Relaxed structures from a DFT study of Fe on Al's site at the threading edge (a-type) dislocation in AlN (P63mc)

They can include metastable forms and reference structures, such as a clean host or a free molecule. Learned potentials proposed many of the starting structures, and made any amorphous part.

The defect in the dipole's cell (Al339FeN340, charge +1, net moment 4 μB), relaxed in r2SCAN:
680
Lattice="26.4386 0 -0.0002 1.6211 26.9622 -0.0001 0 0 9.9566" pbc="T T T"
Al 23.258 19.152 0.016
Al 26.274 19.351 0.014
Al 27.552 22.151 0.007
Al 22.197 24.441 0.002
Al 25.677 24.663 0.013
N 24.468 22.032 1.638
N 6.075 8.882 1.84
N 8.925 9.11 1.82
N 22.113 16.193 1.842
N 20.728 18.921 1.831
N 18.996 0.129 1.903
N 22.253 0.151 1.903
N 15.712 0.251 1.902
N 25.574 0.314 1.899
N 12.391 0.445 1.899
N 2.451 0.484 1.898
N 5.767 0.652 1.901
N 9.064 0.687 1.905
N 17.415 2.834 1.898
N 20.627 2.796 1.896
N 23.853 2.846 1.897
N 0.691 2.988 1.896
N 14.16 2.968 1.901
N 4.001 3.167 1.898
N 10.836 3.187 1.893
N 7.374 3.381 1.909
N 19.072 5.484 1.891
N 22.218 5.48 1.891
N 15.932 5.572 1.892
N 25.386 5.559 1.892
N 2.149 5.721 1.895
N 12.78 5.739 1.884
N 5.379 5.958 1.901
N 8.546 6.444 1.888
N 17.612 8.231 1.883
N 20.652 8.17 1.882
N 23.701 8.209 1.882
N 26.726 8.346 1.882
N 14.605 8.379 1.884
N 3.247 8.568 1.875
N 11.649 8.563 1.877
N 19.164 10.901 1.875
N 22.149 10.881 1.875
N 25.119 11 1.877
N 16.211 11.054 1.879
N 1.602 11.232 1.878
N 13.287 11.257 1.879
N 4.499 11.482 1.866
N 10.444 11.59 1.86
N 7.424 11.677 1.851
N 20.653 13.557 1.864
N 23.605 13.631 1.869
N 17.729 13.717 1.873
N 14.823 13.947 1.879
N 26.496 13.909 1.881
N 2.98 14.122 1.875
N 11.929 14.197 1.873
N 5.929 14.296 1.868
N 8.942 14.316 1.868
N 19.229 16.342 1.862
N 16.354 16.626 1.879
N 24.945 16.59 1.885
N 1.453 16.774 1.881
N 13.436 16.844 1.878
N 4.419 16.937 1.878
N 7.435 17.006 1.876
N 10.455 16.974 1.876
N 17.971 19.279 1.877
N 23.29 19.278 1.901
N 26.276 19.4 1.884
N 15.038 19.488 1.881
N 2.839 19.564 1.885
N 12.027 19.624 1.882
N 5.898 19.665 1.884
N 8.97 19.685 1.883
N 20.319 21.747 1.908
N 16.997 22.022 1.897
N 27.533 22.13 1.896
N 13.776 22.216 1.894
N 4.261 22.267 1.892
N 7.432 22.342 1.891
N 10.598 22.325 1.892
N 22.251 24.382 1.915
N 18.9 24.493 1.909
N 25.649 24.623 1.911
N 15.563 24.717 1.9
N 2.517 24.79 1.897
N 5.791 24.935 1.897
N 12.273 24.919 1.899
N 9.037 24.998 1.898
Al 26.016 21.158 2.422
Al 24.009 23.723 2.422
Al 19.012 1.948 2.478
Al 22.244 1.97 2.477
Al 15.762 2.054 2.479
Al 25.525 2.111 2.478
Al 12.474 2.224 2.485
Al 2.387 2.277 2.477
Al 5.724 2.462 2.476
Al 9.07 2.517 2.479
Al 17.479 4.638 2.48
Al 20.641 4.6 2.479
Al 23.819 4.649 2.478
Al 0.59 4.781 2.479
Al 14.324 4.762 2.486
Al 3.833 4.958 2.476
Al 7.167 5.21 2.471
Al 19.113 7.281 2.481
Al 22.188 7.277 2.48
Al 16.06 7.371 2.483
Al 25.259 7.356 2.481
Al 1.855 7.509 2.482
Al 13.047 7.53 2.491
Al 4.808 7.72 2.478
Al 10.049 7.812 2.49
Al 7.577 8.055 2.454
Al 17.645 10.021 2.48
Al 20.651 9.956 2.479
Al 23.667 9.997 2.48
Al 26.65 10.139 2.48
Al 14.683 10.178 2.48
Al 3.139 10.364 2.475
Al 11.746 10.389 2.472
Al 6.025 10.636 2.47
Al 8.91 10.794 2.468
Al 19.152 12.675 2.477
Al 22.147 12.654 2.477
Al 16.211 12.845 2.478
Al 25.122 12.781 2.48
Al 1.589 13.029 2.477
Al 13.296 13.064 2.474
Al 4.505 13.255 2.475
Al 10.409 13.344 2.477
Al 7.438 13.418 2.476
Al 20.634 15.307 2.475
Al 23.625 15.39 2.48
Al 17.714 15.494 2.476
Al 14.826 15.747 2.476
Al 26.485 15.707 2.479
Al 2.984 15.903 2.48
Al 11.912 15.972 2.478
Al 5.945 16.061 2.478
Al 8.939 16.083 2.478
Al 22.111 17.9 2.461
Al 19.257 18.098 2.472
Al 16.432 18.422 2.479
Al 24.837 18.399 2.484
Al 1.391 18.55 2.486
Al 13.493 18.63 2.478
Al 4.399 18.713 2.478
Al 7.441 18.783 2.477
Al 10.484 18.754 2.477
Al 21.625 20.427 2.467
Al 18.512 21.009 2.465
Al 2.726 21.339 2.478
Al 15.316 21.259 2.471
Al 5.869 21.447 2.476
Al 12.153 21.406 2.474
Al 9.01 21.469 2.476
Al 20.518 23.555 2.479
Al 17.162 23.802 2.476
Al 27.364 23.91 2.479
Al 13.868 24.005 2.475
Al 4.195 24.053 2.476
Al 7.428 24.134 2.476
Al 10.636 24.116 2.476
Al 22.241 26.237 2.479
Al 18.945 26.309 2.477
Al 25.575 26.419 2.479
Al 15.629 26.509 2.478
Al 2.458 26.579 2.478
Al 5.765 26.732 2.476
Al 12.302 26.721 2.476
Al 9.042 26.804 2.475
Al 11.303 4.838 2.579
N 7.528 8.021 4.316
N 6.022 10.62 4.343
N 8.902 10.773 4.322
N 7.44 13.404 4.348
N 20.628 15.284 4.347
N 22.118 17.849 4.317
N 19.272 18.086 4.34
N 25.93 21.184 4.348
N 23.999 23.667 4.35
N 19.016 1.956 4.388
N 22.247 1.981 4.386
N 15.762 2.074 4.388
N 25.521 2.129 4.384
N 2.381 2.3 4.386
N 12.463 2.261 4.391
N 5.723 2.486 4.393
N 9.074 2.546 4.4
N 17.482 4.643 4.381
N 20.643 4.605 4.38
N 23.817 4.658 4.38
N 0.582 4.792 4.379
N 14.317 4.776 4.382
N 11.176 4.948 4.358
N 3.818 4.968 4.382
N 7.15 5.213 4.39
N 19.114 7.277 4.373
N 22.186 7.274 4.372
N 16.064 7.36 4.373
N 25.252 7.35 4.371
N 1.836 7.495 4.367
N 13.063 7.512 4.369
N 4.77 7.693 4.358
N 10.081 7.724 4.365
N 20.65 9.947 4.367
N 17.638 10.007 4.367
N 23.671 9.986 4.367
N 26.657 10.122 4.366
N 14.676 10.159 4.368
N 3.143 10.343 4.364
N 11.738 10.358 4.369
N 22.151 12.641 4.361
N 19.141 12.659 4.36
N 16.197 12.826 4.365
N 25.14 12.761 4.364
N 1.603 13.009 4.368
N 13.28 13.04 4.368
N 4.515 13.242 4.359
N 10.394 13.323 4.354
N 23.646 15.363 4.356
N 17.706 15.479 4.36
N 14.815 15.726 4.369
N 26.497 15.687 4.37
N 2.99 15.895 4.368
N 11.901 15.956 4.364
N 5.948 16.053 4.362
N 8.935 16.074 4.361
N 16.444 18.404 4.369
N 24.848 18.366 4.373
N 1.373 18.557 4.377
N 13.497 18.619 4.372
N 4.391 18.714 4.373
N 10.483 18.75 4.371
N 7.438 18.782 4.371
N 21.726 20.524 4.39
N 18.555 21.02 4.398
N 15.335 21.265 4.388
N 2.694 21.35 4.384
N 12.16 21.412 4.382
N 5.859 21.457 4.381
N 9.009 21.476 4.38
N 20.538 23.578 4.404
N 17.172 23.824 4.393
N 27.344 23.923 4.392
N 13.871 24.025 4.389
N 4.185 24.071 4.387
N 7.425 24.15 4.385
N 10.636 24.132 4.385
N 22.252 26.234 4.397
N 18.949 26.329 4.393
N 25.568 26.43 4.387
N 15.629 26.536 4.39
N 2.451 26.601 4.388
N 12.3 26.747 4.392
N 5.763 26.755 4.389
N 9.042 26.825 4.39
Al 12.755 5.74 4.945
Al 5.355 5.968 4.944
Al 8.508 6.517 4.928
Al 8.906 9.061 4.938
Al 18.989 0.156 4.966
Al 22.254 0.189 4.969
Al 15.704 0.28 4.965
Al 25.581 0.352 4.969
Al 2.455 0.518 4.966
Al 12.387 0.48 4.964
Al 5.77 0.678 4.963
Al 9.062 0.709 4.963
Al 20.627 2.817 4.965
Al 17.413 2.854 4.964
Al 23.856 2.874 4.964
Al 0.692 3.017 4.963
Al 14.158 2.992 4.958
Al 3.998 3.194 4.96
Al 10.836 3.246 4.952
Al 7.369 3.405 4.958
Al 19.073 5.493 4.964
Al 22.218 5.492 4.964
Al 15.932 5.577 4.962
Al 25.383 5.572 4.961
Al 2.138 5.73 4.956
Al 17.609 8.225 4.967
Al 20.65 8.167 4.967
Al 23.701 8.205 4.966
Al 26.725 8.337 4.966
Al 14.603 8.369 4.968
Al 3.239 8.549 4.964
Al 11.636 8.534 4.961
Al 6.068 8.86 4.951
Al 19.156 10.888 4.969
Al 22.151 10.869 4.969
Al 16.199 11.037 4.967
Al 25.13 10.982 4.969
Al 1.615 11.209 4.965
Al 13.273 11.233 4.965
Al 4.511 11.461 4.962
Al 10.421 11.557 4.962
Al 7.429 11.651 4.958
Al 20.646 13.536 4.969
Al 23.618 13.605 4.971
Al 17.715 13.697 4.967
Al 14.806 13.922 4.966
Al 26.514 13.879 4.967
Al 2.997 14.1 4.967
Al 11.908 14.171 4.966
Al 5.941 14.277 4.964
Al 8.938 14.299 4.962
Al 22.114 16.158 4.966
Al 19.226 16.322 4.966
Al 24.957 16.54 4.971
Al 16.344 16.6 4.967
Al 1.461 16.753 4.973
Al 13.425 16.822 4.969
Al 4.43 16.921 4.97
Al 7.439 16.995 4.967
Al 10.451 16.96 4.967
Al 20.772 18.9 4.963
Al 23.254 19.117 4.992
Al 17.998 19.25 4.974
Al 26.25 19.385 4.977
Al 15.051 19.471 4.974
Al 2.839 19.554 4.977
Al 12.032 19.616 4.971
Al 5.901 19.661 4.971
Al 8.974 19.682 4.969
Al 20.326 21.754 4.972
Al 17.005 22.031 4.972
Al 27.52 22.143 4.97
Al 13.78 22.225 4.969
Al 4.26 22.279 4.972
Al 10.6 22.333 4.968
Al 7.435 22.351 4.968
Al 22.232 24.411 4.961
Al 18.888 24.524 4.97
Al 15.559 24.743 4.969
Al 25.662 24.663 4.965
Al 2.526 24.821 4.974
Al 12.27 24.938 4.967
Al 5.797 24.958 4.968
Al 9.039 25.015 4.966
Al 24.47 22.06 5.121
N 6.075 8.882 6.819
N 8.925 9.11 6.798
N 4.499 11.482 6.844
N 10.445 11.59 6.838
N 7.424 11.677 6.829
N 20.652 13.555 6.843
N 23.606 13.63 6.847
N 5.929 14.296 6.847
N 8.942 14.316 6.846
N 22.11 16.187 6.821
N 19.23 16.344 6.84
N 20.731 18.935 6.822
N 18.996 0.13 6.88
N 22.253 0.156 6.883
N 15.712 0.251 6.88
N 25.573 0.315 6.878
N 12.391 0.445 6.877
N 2.45 0.483 6.876
N 5.767 0.651 6.879
N 9.064 0.687 6.884
N 17.415 2.835 6.876
N 20.627 2.797 6.875
N 23.853 2.847 6.875
N 0.691 2.989 6.874
N 14.16 2.968 6.879
N 4.001 3.166 6.877
N 10.836 3.187 6.871
N 7.374 3.381 6.887
N 19.072 5.485 6.869
N 22.218 5.481 6.869
N 15.932 5.572 6.87
N 25.387 5.56 6.87
N 2.149 5.721 6.873
N 12.78 5.739 6.862
N 5.379 5.958 6.879
N 8.546 6.444 6.866
N 17.611 8.231 6.861
N 20.652 8.17 6.861
N 23.701 8.209 6.861
N 26.726 8.346 6.86
N 14.605 8.379 6.863
N 3.247 8.568 6.853
N 11.649 8.563 6.856
N 19.164 10.901 6.853
N 22.149 10.881 6.853
N 25.12 11 6.855
N 16.211 11.055 6.857
N 1.602 11.232 6.856
N 13.287 11.257 6.857
N 17.729 13.717 6.851
N 14.823 13.947 6.857
N 26.497 13.908 6.86
N 2.98 14.123 6.853
N 11.929 14.197 6.851
N 16.354 16.627 6.857
N 24.95 16.583 6.865
N 1.452 16.775 6.858
N 13.436 16.844 6.856
N 4.419 16.937 6.856
N 7.435 17.006 6.854
N 10.455 16.974 6.855
N 23.288 19.228 6.861
N 17.971 19.28 6.855
N 26.27 19.411 6.858
N 15.039 19.488 6.86
N 2.838 19.564 6.864
N 12.028 19.624 6.861
N 5.897 19.665 6.862
N 8.97 19.685 6.861
N 20.329 21.749 6.89
N 17.002 22.02 6.878
N 24.378 21.977 6.921
N 27.513 22.122 6.867
N 13.777 22.216 6.872
N 4.257 22.266 6.87
N 7.431 22.342 6.869
N 10.598 22.325 6.87
N 22.262 24.385 6.888
N 18.903 24.493 6.887
N 25.636 24.626 6.877
N 15.564 24.717 6.879
N 2.513 24.788 6.878
N 5.79 24.935 6.875
N 12.273 24.919 6.877
N 9.036 24.998 6.876
Al 7.167 5.21 7.449
Al 7.577 8.055 7.432
Al 6.025 10.636 7.448
Al 8.91 10.794 7.446
Al 22.108 17.894 7.442
Al 19.26 18.103 7.449
Al 21.687 20.444 7.425
Al 18.524 21.008 7.442
Al 25.981 21.166 7.436
Al 15.319 21.259 7.449
Al 24.009 23.703 7.438
Al 27.351 23.906 7.447
Al 19.012 1.948 7.455
Al 22.245 1.972 7.457
Al 15.762 2.054 7.457
Al 25.524 2.111 7.456
Al 12.474 2.224 7.463
Al 2.386 2.276 7.456
Al 5.724 2.462 7.454
Al 9.07 2.517 7.457
Al 17.479 4.638 7.458
Al 20.641 4.6 7.457
Al 23.819 4.65 7.457
Al 0.59 4.781 7.457
Al 14.324 4.762 7.464
Al 3.833 4.958 7.454
Al 19.113 7.282 7.459
Al 22.188 7.277 7.458
Al 16.06 7.371 7.462
Al 25.259 7.356 7.459
Al 1.855 7.509 7.46
Al 13.047 7.53 7.469
Al 4.808 7.72 7.456
Al 10.049 7.812 7.468
Al 17.645 10.021 7.459
Al 20.651 9.956 7.457
Al 23.667 9.996 7.458
Al 26.65 10.139 7.458
Al 14.683 10.178 7.459
Al 3.14 10.363 7.453
Al 11.746 10.389 7.45
Al 19.151 12.675 7.456
Al 22.147 12.653 7.455
Al 16.211 12.846 7.456
Al 25.122 12.78 7.458
Al 1.59 13.028 7.455
Al 13.296 13.064 7.452
Al 4.505 13.255 7.453
Al 10.409 13.344 7.456
Al 7.439 13.418 7.454
Al 20.632 15.305 7.454
Al 23.625 15.389 7.458
Al 17.715 15.496 7.454
Al 14.826 15.747 7.455
Al 26.487 15.704 7.458
Al 2.984 15.904 7.456
Al 11.912 15.972 7.457
Al 5.945 16.061 7.457
Al 8.939 16.083 7.456
Al 16.434 18.423 7.457
Al 24.838 18.395 7.457
Al 1.384 18.555 7.456
Al 13.493 18.63 7.456
Al 4.397 18.714 7.457
Al 7.441 18.783 7.456
Al 10.484 18.754 7.456
Al 2.715 21.341 7.451
Al 5.867 21.447 7.453
Al 12.154 21.406 7.452
Al 9.009 21.469 7.454
Al 20.529 23.558 7.451
Al 17.164 23.802 7.453
Al 13.869 24.004 7.453
Al 4.192 24.052 7.454
Al 7.427 24.134 7.454
Al 10.636 24.116 7.454
Al 22.243 26.235 7.45
Al 18.947 26.309 7.455
Al 25.574 26.415 7.455
Al 15.629 26.508 7.456
Al 2.456 26.578 7.455
Al 5.764 26.732 7.454
Al 12.302 26.721 7.454
Al 9.042 26.804 7.453
Al 11.303 4.838 7.557
N 11.176 4.948 9.336
N 25.252 7.351 9.349
N 1.836 7.495 9.345
N 13.063 7.512 9.347
N 4.77 7.693 9.337
N 10.081 7.724 9.343
N 7.528 8.021 9.294
N 20.65 9.947 9.345
N 17.638 10.007 9.345
N 23.671 9.986 9.345
N 26.657 10.122 9.345
N 14.677 10.159 9.346
N 3.143 10.343 9.342
N 11.738 10.358 9.347
N 6.022 10.62 9.321
N 8.902 10.773 9.3
N 22.151 12.642 9.339
N 19.142 12.66 9.339
N 16.197 12.826 9.343
N 25.14 12.761 9.343
N 1.603 13.009 9.346
N 13.281 13.04 9.347
N 4.516 13.24 9.337
N 10.394 13.323 9.332
N 7.441 13.404 9.327
N 20.63 15.286 9.326
N 23.646 15.364 9.334
N 17.707 15.479 9.338
N 14.816 15.726 9.347
N 2.994 15.89 9.346
N 11.902 15.956 9.343
N 5.95 16.053 9.34
N 8.936 16.074 9.34
N 22.132 17.857 9.305
N 19.275 18.086 9.317
N 16.446 18.405 9.348
N 10.484 18.75 9.349
N 7.44 18.782 9.349
N 19.013 1.961 9.366
N 22.248 1.981 9.366
N 15.761 2.075 9.366
N 25.522 2.13 9.362
N 2.381 2.3 9.364
N 12.463 2.261 9.369
N 5.723 2.487 9.371
N 9.074 2.546 9.378
N 17.481 4.644 9.359
N 20.643 4.605 9.358
N 23.817 4.658 9.358
N 0.582 4.793 9.358
N 14.317 4.776 9.36
N 3.818 4.968 9.36
N 7.15 5.213 9.369
N 19.114 7.277 9.351
N 22.186 7.274 9.35
N 16.064 7.361 9.351
N 26.497 15.688 9.35
N 24.85 18.376 9.353
N 1.387 18.543 9.351
N 13.498 18.619 9.35
N 4.397 18.712 9.351
N 21.748 20.534 9.364
N 18.561 21.019 9.376
N 26.024 21.144 9.371
N 15.336 21.265 9.366
N 2.708 21.35 9.36
N 12.161 21.412 9.36
N 5.863 21.456 9.358
N 9.01 21.476 9.358
N 20.536 23.583 9.382
N 17.172 23.824 9.371
N 23.98 23.764 9.397
N 27.345 23.92 9.367
N 13.872 24.025 9.367
N 4.187 24.071 9.365
N 10.636 24.132 9.363
N 7.426 24.15 9.364
N 22.242 26.248 9.373
N 18.947 26.331 9.372
N 25.573 26.426 9.368
N 15.628 26.536 9.368
N 2.452 26.602 9.366
N 12.3 26.747 9.37
N 5.763 26.756 9.367
N 9.042 26.825 9.368
Fe 24.411 22.003 9.835
Al 18.984 0.164 9.943
Al 22.255 0.186 9.943
Al 15.703 0.282 9.944
Al 25.582 0.353 9.945
Al 2.456 0.518 9.944
Al 12.387 0.48 9.942
Al 5.77 0.679 9.942
Al 9.062 0.709 9.941
Al 20.628 2.817 9.943
Al 17.412 2.857 9.942
Al 23.856 2.874 9.942
Al 0.692 3.017 9.941
Al 14.157 2.992 9.937
Al 3.998 3.194 9.938
Al 10.836 3.247 9.93
Al 7.369 3.405 9.936
Al 19.072 5.493 9.943
Al 22.218 5.492 9.942
Al 15.932 5.578 9.94
Al 25.383 5.572 9.939
Al 2.138 5.731 9.934
Al 12.755 5.74 9.924
Al 5.355 5.968 9.923
Al 8.508 6.517 9.907
Al 17.609 8.225 9.945
Al 20.651 8.168 9.945
Al 23.701 8.206 9.945
Al 26.725 8.337 9.944
Al 14.603 8.369 9.946
Al 3.239 8.548 9.942
Al 11.636 8.534 9.939
Al 6.068 8.86 9.93
Al 8.906 9.061 9.916
Al 19.156 10.888 9.947
Al 22.151 10.87 9.947
Al 16.199 11.037 9.945
Al 25.13 10.982 9.947
Al 1.615 11.208 9.943
Al 13.273 11.233 9.943
Al 4.511 11.461 9.94
Al 10.421 11.557 9.94
Al 7.429 11.651 9.936
Al 20.647 13.537 9.948
Al 23.618 13.606 9.949
Al 17.715 13.697 9.945
Al 14.806 13.922 9.944
Al 26.514 13.879 9.945
Al 2.998 14.098 9.945
Al 11.909 14.171 9.944
Al 5.942 14.276 9.942
Al 8.938 14.299 9.941
Al 22.116 16.163 9.944
Al 19.227 16.323 9.945
Al 24.955 16.544 9.946
Al 16.345 16.6 9.945
Al 13.426 16.822 9.947
Al 4.432 16.92 9.948
Al 7.44 16.994 9.945
Al 10.451 16.96 9.946
Al 20.777 18.902 9.929
Al 12.033 19.616 9.949
Al 5.903 19.661 9.949
Al 8.975 19.682 9.947
Al 20.331 21.757 9.942
Al 17.007 22.031 9.947
Al 13.78 22.225 9.947
Al 4.268 22.279 9.949
Al 10.601 22.333 9.946
Al 7.437 22.352 9.946
Al 18.884 24.526 9.947
Al 15.559 24.744 9.947
Al 2.529 24.823 9.948
Al 12.27 24.938 9.945
Al 5.798 24.959 9.946
Al 9.039 25.015 9.944
Al 1.467 16.745 9.951
Al 18.001 19.25 9.952
Al 15.052 19.471 9.952
Al 2.845 19.553 9.952
